Relaxed structures from a DFT study of the aqueous cleavage of the Si-N bond of Si(NH2)2F-NHSiH3 (a cluster model of silicon nitride) by HO2⁻ (keeping its O-O bond); 3 further explicit waters

They can include metastable forms and fragments. Learned potentials proposed many of the starting structures.

The reactants' complex (1 F, 15 H, 3 N, 5 O and 2 Si atoms, charge -1, singlet), relaxed in B3LYP-D4 in a continuum of water:
26
pbc="F F F"
N 0.342 -0.853 -2.226
Si -1.009 0.09 -1.748
N -2.265 -1.013 -1.381
F -1.447 1.104 -2.953
N -0.629 1.106 -0.444
Si -0.914 2.776 -0.117
O 1.898 -1.227 0.182
O 0.996 -0.686 1.202
O -1.111 -2.333 1.013
O 1.848 -1.813 3.431
O 2.122 1.637 1.775
H 1.364 -1.14 -0.648
H 0.163 -1.774 -2.627
H -3.11 -0.641 -0.949
H -2.518 -1.72 -2.072
H -0.07 0.599 0.267
H -2.065 3.245 -0.927
H 0.252 3.642 -0.44
H -1.221 2.964 1.324
H 1.696 0.754 1.545
H -1.553 -1.987 0.209
H -0.322 -1.729 1.123
H 1.078 -0.391 -2.762
H 2.595 -1.273 3.728
H 1.541 -1.376 2.577
H 2.338 2.038 0.921

The products' complex (1 F, 15 H, 3 N, 5 O and 2 Si atoms, charge -1, singlet), relaxed in B3LYP-D4 in a continuum of water:
26
pbc="F F F"
N 1.621 0.132 -0.119
Si 0.74 1.056 1.064
N -0.982 1.372 0.887
F 1.058 2.537 0.133
N -0.399 -1.763 -1.402
Si -1.119 -2.744 -0.169
O 1.386 -1.224 2.412
O 0.26 -0.403 2.008
O -1.881 0.654 -1.669
O 0.095 2.49 -2.461
O 1.579 1.696 2.388
H 2.076 -0.716 0.209
H 2.245 0.637 -0.743
H 0.327 -1.099 -1.084
H -1.601 0.885 1.534
H -0.067 -2.258 -2.231
H -1.78 -3.895 -0.835
H -0.148 -3.283 0.828
H -2.138 -1.968 0.579
H -1.234 2.359 0.874
H -1.609 0.913 -0.742
H -1.475 -0.243 -1.756
H -0.623 1.832 -2.317
H 0.496 2.573 -1.572
H 1.166 -2.078 1.997
H 2.007 2.539 2.187

An intermediate (1 F, 15 H, 3 N, 5 O and 2 Si atoms, charge -1, singlet), relaxed in B3LYP-D4 in a continuum of water:
26
pbc="F F F"
N -1.262 1.707 1.049
Si -0.192 0.88 -0.052
N -1.584 -0.51 -0.29
F 1.035 2.069 0.137
N -0.162 1.117 -1.776
Si 0.816 2.253 -2.629
O 0.394 -1.497 1.184
O 0.894 -0.233 0.64
O -0.89 -0.267 3.196
O 2.519 -2.455 2.367
O 0.199 -2.936 -0.98
H -1.028 2.669 1.284
H -2.271 1.618 0.945
H -1.886 -0.904 0.604
H -2.415 -0.141 -0.763
H -0.767 0.549 -2.365
H 0.564 3.666 -2.24
H 2.278 2.013 -2.494
H 0.477 2.119 -4.073
H -1.237 -1.303 -0.842
H -0.407 -0.842 2.538
H -1.079 0.53 2.651
H 3.017 -2.913 1.676
H 1.705 -2.082 1.894
H 0.949 -2.693 -1.542
H 0.334 -2.415 -0.12

An intermediate (1 F, 15 H, 3 N, 5 O and 2 Si atoms, charge -1, singlet), relaxed in B3LYP-D4 in a continuum of water:
26
pbc="F F F"
N 0.935 -1.849 -2.027
Si 0.709 -0.558 -0.886
N 0.9 -0.805 0.858
F 2.411 -0.134 -0.995
N 0.311 1.061 -1.423
Si 1.409 2.361 -1.632
O -1.107 -0.835 -0.796
O -1.471 -2.186 -0.407
O 0.222 1.498 2.178
O -2.499 -1.674 2.113
O -2.256 0.845 1.06
H 0.237 -2.584 -2.092
H 1.87 -2.221 -2.17
H 1.838 -1.078 1.15
H 0.234 -1.444 1.291
H -0.673 1.288 -1.554
H 0.607 3.566 -1.99
H 2.182 2.708 -0.406
H 2.401 2.167 -2.724
H -1.455 1.216 1.496
H 0.664 2.242 1.743
H 0.54 0.676 1.68
H -1.827 -1.807 2.8
H -1.831 -2.062 0.508
H -2.469 -0.705 1.912
H -1.88 0.314 0.315

An intermediate (1 F, 15 H, 3 N, 5 O and 2 Si atoms, charge -1, singlet), relaxed in B3LYP-D4 in a continuum of water:
26
pbc="F F F"
N -0.929 1.633 1.432
Si -0.97 0.008 0.805
N -2.097 -0.615 -0.373
F -1.938 -0.561 2.09
N 0.258 0.491 -0.732
Si 0.437 2.076 -1.511
O 0.264 -1.017 1.394
O 1.653 -0.794 0.979
O 1.795 -2.815 -0.664
O 1.83 1.484 2.414
O -0.923 -3.101 -1.297
H -1.591 1.825 2.182
H -0.879 2.452 0.831
H -3.032 -0.83 -0.033
H -2.162 -0.178 -1.291
H 0.084 -0.221 -1.452
H 1.32 1.945 -2.692
H -0.903 2.547 -1.929
H 1.026 3.004 -0.524
H 1.148 0.151 -0.258
H 2.296 -2.518 -1.438
H 1.799 -2.023 -0.029
H 0.892 1.705 2.211
H 1.932 0.622 1.926
H -1.344 -2.275 -0.955
H 0.033 -2.998 -1.086
